Relaxed structures from a DFT study of P substituting for Al at the Σ3 (111)[1-10] symmetric tilt grain boundary in CsCl-type RuAl

They can include metastable forms and reference structures, such as a clean host or a free molecule. Learned potentials proposed many of the starting structures, and made any amorphous part.

A periodic cell (Al55PRu56), relaxed in r2SCAN with the first 20 atoms held:
112
Lattice="8.4373 0 0 4.2186 7.3069 0 0 0 24.9677" pbc="T T T"
Al 4.219 1.218 0
Al 8.437 1.218 0
Al 6.328 4.871 0
Al 10.547 4.871 0
Ru 2.109 0 1.16
Ru 6.328 0 1.16
Ru 4.219 3.653 1.16
Ru 8.437 3.653 1.16
Al 2.109 2.436 1.958
Al 6.328 2.436 1.958
Al 4.219 6.089 1.958
Al 8.437 6.089 1.958
Al 2.109 2.436 23.01
Al 6.328 2.436 23.01
Al 4.219 6.089 23.01
Al 8.437 6.089 23.01
Ru 2.109 0 23.808
Ru 6.328 0 23.808
Ru 4.219 3.653 23.808
Ru 8.437 3.653 23.808
Ru 4.218 1.217 2.61
Ru 8.437 1.216 2.611
Ru 6.327 4.871 2.611
Ru 10.547 4.871 2.611
Al 4.219 3.654 3.749
Al 6.326 7.304 3.749
Al 10.548 7.304 3.749
Al 8.437 3.652 3.757
Ru 2.11 2.434 4.488
Ru 6.328 2.434 4.488
Ru 4.219 6.088 4.495
Ru 8.437 6.088 4.488
Al 4.219 1.217 5.348
Al 8.437 1.22 5.365
Al 6.331 4.869 5.365
Al 10.544 4.87 5.365
Ru 2.12 0.006 6.24
Ru 6.318 0.006 6.24
Ru 4.219 3.642 6.239
Ru 8.438 3.654 6.253
Al 2.113 2.435 7.118
Al 6.324 2.435 7.118
Al 4.219 6.09 7.109
Al 8.437 6.095 7.117
Ru 8.437 1.226 8.006
Ru 6.334 4.87 8.006
Ru 10.541 4.87 8.006
Ru 4.219 1.219 8.079
Al 4.219 3.72 8.702
Al 6.272 7.277 8.704
Al 10.603 7.277 8.703
Al 8.438 3.656 8.754
Ru 2.148 2.416 9.862
Ru 6.29 2.416 9.862
Ru 4.218 6.09 9.917
Ru 8.438 6.135 9.86
P 4.219 1.218 10.395
Al 8.438 1.212 10.551
Al 6.322 4.877 10.55
Al 10.553 4.876 10.55
Ru 2.245 0.08 11.29
Ru 6.194 0.08 11.289
Ru 4.22 3.499 11.287
Ru 8.437 3.655 11.322
Al 2.047 2.476 12.539
Al 6.389 2.475 12.54
Al 8.437 6.021 12.538
Al 4.218 6.093 12.483
Ru 2.115 0.004 13.614
Ru 6.321 0.004 13.613
Ru 4.217 3.648 13.611
Ru 8.437 3.655 13.68
Al 4.219 1.22 14.445
Al 8.436 1.207 14.451
Al 6.316 4.877 14.45
Al 10.557 4.878 14.45
Ru 2.107 2.436 15.132
Ru 6.328 2.437 15.134
Ru 4.218 6.09 15.117
Ru 8.435 6.09 15.132
Al 2.107 0.001 16.22
Al 6.328 0.001 16.218
Al 4.218 3.656 16.218
Al 8.437 3.655 16.247
Ru 4.218 1.219 16.981
Ru 8.437 1.217 16.986
Ru 6.326 4.874 16.985
Ru 10.548 4.874 16.985
Al 4.218 6.09 17.845
Al 8.437 6.091 17.85
Al 2.109 2.436 17.85
Al 6.327 2.436 17.85
Ru 2.108 0 18.724
Ru 6.328 0 18.723
Ru 4.218 3.654 18.723
Ru 8.437 3.654 18.733
Al 4.218 1.217 19.607
Al 8.437 1.216 19.611
Al 6.327 4.871 19.611
Al 10.546 4.87 19.611
Ru 2.109 2.434 20.478
Ru 6.327 2.434 20.479
Ru 4.218 6.088 20.478
Ru 8.437 6.088 20.478
Al 4.218 3.651 21.216
Al 8.437 3.652 21.22
Al 6.328 7.305 21.216
Al 10.546 7.305 21.216
Ru 4.218 1.217 22.354
Ru 8.437 1.216 22.352
Ru 6.327 4.871 22.352
Ru 10.547 4.871 22.353

A periodic cell (Al55PRu56), relaxed in r2SCAN with the first 20 atoms held:
112
Lattice="8.4373 0 0 4.2186 7.3069 0 0 0 24.9677" pbc="T T T"
Al 4.219 1.218 0
Al 8.437 1.218 0
Al 6.328 4.871 0
Al 10.547 4.871 0
Ru 2.109 0 1.16
Ru 6.328 0 1.16
Ru 4.219 3.653 1.16
Ru 8.437 3.653 1.16
Al 2.109 2.436 1.958
Al 6.328 2.436 1.958
Al 4.219 6.089 1.958
Al 8.437 6.089 1.958
Al 2.109 2.436 23.01
Al 6.328 2.436 23.01
Al 4.219 6.089 23.01
Al 8.437 6.089 23.01
Ru 2.109 0 23.808
Ru 6.328 0 23.808
Ru 4.219 3.653 23.808
Ru 8.437 3.653 23.808
Ru 4.219 1.217 2.611
Ru 8.437 1.217 2.611
Ru 6.328 4.871 2.61
Ru 10.547 4.871 2.611
Al 2.109 0 3.743
Al 4.218 3.652 3.743
Al 8.438 3.652 3.743
Al 6.328 0 3.758
Ru 2.11 2.435 4.484
Ru 6.328 2.433 4.484
Ru 4.217 6.09 4.484
Ru 8.44 6.09 4.484
Al 6.328 4.872 5.333
Al 4.223 1.216 5.361
Al 8.433 1.216 5.361
Al 10.547 4.877 5.361
Ru 2.109 0.005 6.227
Ru 4.216 3.653 6.227
Ru 8.441 3.653 6.227
Ru 6.328 0.002 6.258
Al 2.11 2.439 7.106
Al 6.328 2.43 7.109
Al 4.211 6.096 7.109
Al 8.445 6.096 7.109
Ru 6.328 4.874 7.945
Ru 4.21 1.226 8.007
Ru 8.447 1.227 8.006
Ru 10.547 4.864 8.006
Al 4.229 3.663 8.686
Al 8.428 3.664 8.686
Al 6.328 7.299 8.686
Al 6.329 0.004 8.773
Ru 6.329 2.478 9.835
Ru 4.253 6.073 9.835
Ru 8.403 6.074 9.835
Ru 2.11 2.438 10.166
Al 4.313 1.167 10.512
Al 8.344 1.167 10.511
Al 6.329 4.874 10.49
Al 10.547 4.981 10.509
Ru 2.11 0.041 11.228
Ru 4.186 3.637 11.229
Ru 8.472 3.636 11.228
Ru 6.329 0.002 11.405
Al 6.328 2.466 12.507
Al 4.243 6.08 12.507
Al 8.413 6.079 12.507
P 2.108 2.438 12.935
Ru 2.109 0.115 13.552
Ru 4.119 3.598 13.552
Ru 8.534 3.598 13.552
Ru 6.327 0 13.716
Al 6.327 4.873 14.431
Al 4.212 1.222 14.504
Al 8.442 1.222 14.504
Al 10.546 4.865 14.505
Ru 6.327 2.439 15.133
Ru 4.219 6.09 15.134
Ru 8.435 6.09 15.134
Ru 2.108 2.437 15.306
Al 4.23 3.662 16.183
Al 8.424 3.662 16.183
Al 6.327 7.295 16.184
Al 6.327 0.002 16.279
Ru 4.22 1.218 17.025
Ru 8.435 1.218 17.025
Ru 6.327 4.872 16.981
Ru 10.546 4.875 17.025
Al 2.109 2.437 17.915
Al 6.327 2.442 17.851
Al 4.224 6.087 17.851
Al 8.431 6.087 17.851
Ru 4.221 3.655 18.72
Ru 8.433 3.655 18.72
Ru 6.327 7.304 18.721
Ru 6.327 -0.001 18.757
Al 4.216 1.218 19.63
Al 8.439 1.218 19.631
Al 6.327 4.87 19.608
Al 10.546 4.867 19.631
Ru 2.109 2.434 20.495
Ru 6.327 2.435 20.481
Ru 4.219 6.087 20.481
Ru 8.436 6.087 20.48
Al 4.221 3.653 21.216
Al 8.434 3.653 21.216
Al 6.328 7.301 21.216
Al 10.546 7.305 21.231
Ru 6.328 4.87 22.35
Ru 4.219 1.217 22.355
Ru 8.436 1.217 22.354
Ru 10.546 4.871 22.355

A slab (Al55PRu56, net moment 7.8 μB), relaxed in r2SCAN with the first 20 atoms held:
112
Lattice="8.4373 0 0 4.2186 7.3069 0 0 0 36.33" pbc="T T F"
Al 2.105 2.441 15.773
Al 6.323 2.441 15.773
Al 4.214 6.095 15.773
Al 8.433 6.095 15.773
Ru 2.105 0.006 16.574
Ru 6.323 0.006 16.574
Ru 4.214 3.659 16.574
Ru 8.433 3.659 16.574
Al 4.214 1.224 17.731
Al 8.433 1.224 17.731
Al 6.323 4.877 17.731
Al 10.542 4.877 17.731
Ru 2.105 0.006 18.892
Ru 6.323 0.006 18.892
Ru 4.214 3.659 18.892
Ru 8.433 3.659 18.892
Al 2.105 2.441 19.678
Al 6.323 2.441 19.678
Al 4.214 6.095 19.678
Al 8.433 6.095 19.678
Ru 6.322 7.218 6.427
Ru 4.566 3.784 6.563
Ru 8.088 3.775 6.555
Ru 10.547 7.277 6.601
Al 4.128 1.24 7.2
Al 8.522 1.242 7.201
Al 10.537 4.731 7.161
P 6.334 5.148 7.28
Ru 6.324 2.433 7.896
Ru 4.147 6.087 7.933
Ru 8.498 6.088 7.939
Ru 2.107 2.434 7.991
Al 2.106 0.048 8.941
Al 6.323 0.02 9.039
Al 4.136 3.625 8.999
Al 8.511 3.626 8.996
Ru 6.323 4.875 9.616
Ru 4.219 1.218 9.775
Ru 8.429 1.219 9.774
Ru 10.543 4.898 9.772
Al 2.105 2.446 10.635
Al 6.324 2.453 10.619
Al 4.229 6.087 10.615
Al 8.418 6.086 10.615
Ru 6.324 0.007 11.505
Ru 4.231 3.666 11.484
Ru 8.416 3.666 11.483
Ru 6.324 7.299 11.468
Al 4.208 1.225 12.388
Al 8.439 1.225 12.387
Al 6.324 4.882 12.374
Al 10.542 4.873 12.383
Ru 2.105 2.442 13.239
Ru 6.324 2.443 13.241
Ru 4.215 6.095 13.239
Ru 8.433 6.095 13.239
Al 2.105 0.005 13.972
Al 6.324 0.006 13.991
Al 4.215 3.66 13.981
Al 8.432 3.659 13.981
Ru 4.212 1.224 15.112
Ru 8.435 1.224 15.113
Ru 6.324 4.878 15.111
Ru 10.542 4.877 15.111
Ru 4.214 1.224 20.355
Ru 8.433 1.224 20.355
Ru 6.324 4.878 20.354
Ru 10.542 4.877 20.354
Al 2.105 0.005 21.484
Al 6.323 0.005 21.483
Al 4.214 3.659 21.484
Al 8.433 3.659 21.484
Ru 2.105 2.441 22.214
Ru 6.323 2.441 22.214
Ru 4.214 6.095 22.214
Ru 8.433 6.095 22.214
Al 4.214 1.224 23.08
Al 8.433 1.224 23.08
Al 6.323 4.877 23.08
Al 10.542 4.877 23.08
Ru 2.105 0.006 23.981
Ru 6.323 0.006 23.98
Ru 4.214 3.659 23.98
Ru 8.433 3.659 23.98
Al 2.105 2.441 24.809
Al 6.323 2.441 24.809
Al 4.214 6.094 24.809
Al 8.433 6.094 24.809
Ru 4.214 1.222 25.696
Ru 8.433 1.222 25.696
Ru 6.323 4.876 25.696
Ru 10.542 4.876 25.696
Al 2.105 0.004 26.571
Al 6.323 0.004 26.571
Al 4.214 3.658 26.571
Al 8.433 3.658 26.571
Ru 2.105 2.439 27.387
Ru 6.323 2.439 27.387
Ru 4.214 6.093 27.387
Ru 8.433 6.093 27.387
Al 4.214 1.222 28.251
Al 8.433 1.222 28.25
Al 6.323 4.876 28.25
Al 10.542 4.876 28.251
Ru 2.105 0.004 29.178
Ru 6.323 0.004 29.177
Ru 4.214 3.658 29.177
Ru 8.433 3.658 29.177
Al 2.105 2.438 29.837
Al 6.323 2.438 29.837
Al 4.214 6.092 29.837
Al 8.433 6.092 29.837

A slab (Al55PRu56, net moment 7.8 μB), relaxed in r2SCAN with the first 20 atoms held:
112
Lattice="8.4373 0 0 4.2186 7.3069 0 0 0 36.33" pbc="T T F"
Al 2.105 2.441 15.773
Al 6.323 2.441 15.773
Al 4.214 6.095 15.773
Al 8.433 6.095 15.773
Ru 2.105 0.006 16.574
Ru 6.323 0.006 16.574
Ru 4.214 3.659 16.574
Ru 8.433 3.659 16.574
Al 4.214 1.224 17.731
Al 8.433 1.224 17.731
Al 6.323 4.877 17.731
Al 10.542 4.877 17.731
Ru 2.105 0.006 18.892
Ru 6.323 0.006 18.892
Ru 4.214 3.659 18.892
Ru 8.433 3.659 18.892
Al 2.105 2.441 19.678
Al 6.323 2.441 19.678
Al 4.214 6.095 19.678
Al 8.433 6.095 19.678
Ru 4.223 3.567 6.427
Ru 2.448 0.119 6.55
Ru 5.966 0.134 6.566
Ru 8.42 3.622 6.598
Al 8.443 1.078 7.161
Al 6.236 4.903 7.201
Al 10.627 4.887 7.202
P 4.197 1.498 7.281
Ru 2.043 2.432 7.942
Ru 6.393 2.437 7.93
Ru 8.436 6.09 7.897
Ru 4.209 6.088 7.99
Al 4.213 3.703 8.941
Al 8.436 3.676 9.037
Al 6.246 7.28 8.994
Al 10.622 7.282 9
Ru 4.217 1.223 9.617
Ru 8.433 1.246 9.771
Ru 6.328 4.873 9.774
Ru 10.537 4.874 9.776
Al 2.12 2.434 10.615
Al 6.309 2.434 10.615
Al 4.214 6.101 10.634
Al 8.432 6.108 10.62
Ru 2.121 0.013 11.483
Ru 6.306 0.013 11.485
Ru 4.214 3.647 11.468
Ru 8.432 3.662 11.504
Al 4.214 1.23 12.374
Al 8.433 1.22 12.383
Al 6.317 4.879 12.387
Al 10.548 4.879 12.388
Ru 2.105 2.442 13.239
Ru 6.323 2.442 13.239
Ru 4.214 6.097 13.239
Ru 8.433 6.097 13.241
Al 2.106 0.006 13.98
Al 6.323 0.007 13.982
Al 4.214 3.659 13.972
Al 8.433 3.66 13.99
Ru 4.214 1.225 15.11
Ru 8.433 1.224 15.11
Ru 6.322 4.878 15.113
Ru 10.544 4.877 15.113
Ru 4.214 1.224 20.355
Ru 8.433 1.224 20.354
Ru 6.323 4.877 20.354
Ru 10.542 4.877 20.354
Al 2.105 0.005 21.484
Al 6.323 0.005 21.483
Al 4.214 3.659 21.484
Al 8.433 3.659 21.483
Ru 2.105 2.441 22.214
Ru 6.323 2.441 22.214
Ru 4.214 6.095 22.214
Ru 8.433 6.095 22.214
Al 4.214 1.224 23.081
Al 8.433 1.224 23.08
Al 6.323 4.877 23.08
Al 10.542 4.877 23.08
Ru 2.105 0.006 23.98
Ru 6.323 0.006 23.98
Ru 4.214 3.659 23.981
Ru 8.433 3.659 23.98
Al 2.105 2.441 24.809
Al 6.323 2.441 24.809
Al 4.214 6.094 24.809
Al 8.433 6.094 24.809
Ru 4.214 1.222 25.696
Ru 8.433 1.222 25.696
Ru 6.323 4.876 25.696
Ru 10.542 4.876 25.696
Al 2.105 0.004 26.571
Al 6.323 0.004 26.571
Al 4.214 3.658 26.571
Al 8.433 3.658 26.571
Ru 2.105 2.439 27.387
Ru 6.323 2.439 27.387
Ru 4.214 6.093 27.387
Ru 8.433 6.093 27.387
Al 4.214 1.222 28.251
Al 8.433 1.222 28.251
Al 6.323 4.876 28.25
Al 10.542 4.876 28.251
Ru 2.105 0.004 29.177
Ru 6.323 0.004 29.177
Ru 4.214 3.658 29.178
Ru 8.433 3.658 29.178
Al 2.105 2.438 29.837
Al 6.323 2.438 29.837
Al 4.214 6.092 29.837
Al 8.433 6.092 29.837

A slab (Al55PRu56, net moment 9 μB), relaxed in r2SCAN with the first 20 atoms held:
112
Lattice="8.4373 0 0 4.2186 7.3069 0 0 0 36.33" pbc="T T F"
Al 2.105 2.441 15.773
Al 6.323 2.441 15.773
Al 4.214 6.095 15.773
Al 8.433 6.095 15.773
Ru 2.105 0.006 16.574
Ru 6.323 0.006 16.574
Ru 4.214 3.659 16.574
Ru 8.433 3.659 16.574
Al 4.214 1.224 17.731
Al 8.433 1.224 17.731
Al 6.323 4.877 17.731
Al 10.542 4.877 17.731
Ru 2.105 0.006 18.892
Ru 6.323 0.006 18.892
Ru 4.214 3.659 18.892
Ru 8.433 3.659 18.892
Al 2.105 2.441 19.678
Al 6.323 2.441 19.678
Al 4.214 6.095 19.678
Al 8.433 6.095 19.678
Ru 4.049 3.62 6.49
Ru 8.267 3.62 6.49
Ru 6.489 7.273 6.49
Ru 10.707 7.273 6.49
Al 4.37 1.215 7.216
Al 8.589 1.215 7.216
Al 6.168 4.869 7.216
Al 10.386 4.869 7.216
Ru 2.209 2.452 7.919
Ru 6.428 2.452 7.919
Ru 4.109 6.106 7.919
Ru 8.328 6.106 7.919
Al 2.059 0.011 8.976
Al 6.278 0.011 8.976
Al 4.26 3.664 8.976
Al 8.478 3.664 8.976
Ru 4.206 1.226 9.763
Ru 8.425 1.226 9.763
Ru 6.331 4.88 9.763
Ru 10.55 4.88 9.763
Al 2.102 2.443 10.619
Al 6.321 2.443 10.619
Al 4.217 6.097 10.619
Al 8.435 6.097 10.619
Ru 2.104 0.005 11.483
Ru 6.322 0.005 11.483
Ru 4.215 3.659 11.483
Ru 8.434 3.659 11.483
Al 4.215 1.224 12.383
Al 8.434 1.224 12.383
Al 6.322 4.877 12.383
Al 10.541 4.877 12.383
Ru 2.107 2.442 13.242
Ru 6.325 2.442 13.242
Ru 4.212 6.095 13.242
Ru 8.431 6.095 13.242
Al 2.103 0.006 13.98
Al 6.322 0.006 13.979
Al 4.216 3.659 13.98
Al 8.434 3.659 13.98
Ru 4.213 1.224 15.11
Ru 8.432 1.224 15.11
Ru 6.324 4.877 15.111
Ru 10.543 4.877 15.11
Ru 4.216 1.223 20.352
Ru 8.431 1.223 20.352
Ru 6.324 4.877 20.355
Ru 10.542 4.879 20.353
Al 2.105 0.002 21.484
Al 6.324 0.005 21.489
Al 4.216 3.66 21.484
Al 8.431 3.66 21.484
Ru 2.105 2.441 22.201
Ru 6.324 2.441 22.216
Ru 4.215 6.094 22.216
Ru 8.433 6.094 22.216
Al 4.215 1.223 23.078
Al 8.432 1.223 23.078
Al 6.324 4.877 23.09
Al 10.542 4.878 23.078
Ru 2.105 0.004 23.981
Ru 6.324 0.006 23.988
Ru 4.216 3.66 23.981
Ru 8.432 3.66 23.981
Al 2.105 2.441 24.762
Al 6.324 2.445 24.817
Al 4.216 6.093 24.817
Al 8.431 6.093 24.817
Ru 4.211 1.226 25.693
Ru 8.437 1.226 25.693
Ru 6.324 4.878 25.71
Ru 10.543 4.872 25.695
Al 2.105 0.005 26.57
Al 6.324 0.006 26.587
Al 4.216 3.66 26.569
Al 8.432 3.66 26.569
Ru 2.105 2.442 27.378
Ru 6.324 2.465 27.409
Ru 4.235 6.083 27.41
Ru 8.413 6.083 27.41
Al 4.263 1.197 28.221
Al 8.385 1.197 28.221
Al 10.542 4.932 28.225
Al 6.324 4.878 28.308
Ru 6.324 0.007 29.213
Ru 2.106 0.147 29.193
Ru 4.097 3.59 29.192
Ru 8.55 3.59 29.192
P 2.104 2.447 29.654
Al 6.324 2.516 29.851
Al 4.279 6.058 29.851
Al 8.369 6.058 29.851
